Relaxed crystal structures

WO3 (P63cm), relaxed in r2SCAN+U:
{"group": "P6_3cm", "cell": {"a": 7.389, "c": 7.663}, "sites": [["W", "6c", 0.4718, 0, 0.277], ["O", "6c", 0.4972, 0, 0.5084], ["O", "12d", 0.4255, 0.2167, 0.2556]]}

WO3 (Pna21), relaxed in r2SCAN+U:
{"group": "Pna2_1", "cell": {"a": 7.707, "b": 7.383, "c": 12.742}, "sites": [["W", "4a", 0.2763, 0.725, 0], ["W", "4a", 0.2768, 0.0143, 0.2373], ["W", "4a", 0.2765, 0.5143, 0.2631], ["O", "4a", 0.5053, 0.7466, -0.0002], ["O", "4a", 0.506, 0.0015, 0.2485], ["O", "4a", 0.5058, 0.5014, 0.252], ["O", "4a", 0.2524, 0.5681, 0.1086], ["O", "4a", 0.2522, 0.9288, 0.1046], ["O", "4a", 0.2463, 0.2542, 0.7877], ["O", "4a", 0.2541, 0.2541, 0.2125], ["O", "4a", 0.2497, 0.5683, 0.8917], ["O", "4a", 0.2507, 0.9289, 0.8955]]}

WO3 (P212121), relaxed in r2SCAN+U:
{"group": "P2_12_12_1", "cell": {"a": 7.203, "b": 7.203, "c": 10.404}, "sites": [["W", "4a", 0.9639, 0.0075, 0.7478], ["W", "4a", 0.2593, 0.7861, 0.5022], ["O", "4a", 0.0001, 0.7516, 0.8044], ["O", "4a", 0.0036, 0.7483, 0.4456], ["O", "4a", 0.1804, 0.943, 0.6247], ["O", "4a", 0.8234, 0.5563, 0.6241], ["O", "4a", 0.1953, 0.5721, 0.6273], ["O", "4a", 0.8088, 0.929, 0.624]]}

Y2W3O12 (Pbcn), relaxed in r2SCAN+U:
{"group": "Pbcn", "cell": {"a": 14.057, "b": 10.055, "c": 10.161}, "sites": [["Y", "8d", 0.3822, 0.2492, 0.4681], ["W", "4c", 0, 0.4746, 0.25], ["W", "8d", 0.3569, 0.3914, 0.1157], ["O", "8d", 0.1388, 0.0657, 0.0877], ["O", "8d", 0.0614, 0.373, 0.1352], ["O", "8d", 0.2638, 0.32, 0.021], ["O", "8d", 0.4168, 0.0772, 0.3336], ["O", "8d", 0.4669, 0.3193, 0.0689], ["O", "8d", 0.3376, 0.3607, 0.2857]]}

WO3 (P-421m), relaxed in r2SCAN+U:
{"group": "P-42_1m", "cell": {"a": 12.02, "c": 3.957}, "sites": [["W", "2c", 0, 0.5, 0.0811], ["W", "8f", 0.0767, 0.2071, 0.9316], ["O", "2c", 0, 0.5, 0.5211], ["O", "4e", 0.2878, 0.7878, 0.0154], ["O", "8f", 0.0029, 0.3446, 0.0073], ["O", "8f", 0.0687, 0.858, 0.9956], ["O", "8f", 0.0762, 0.2069, 0.4908]]}
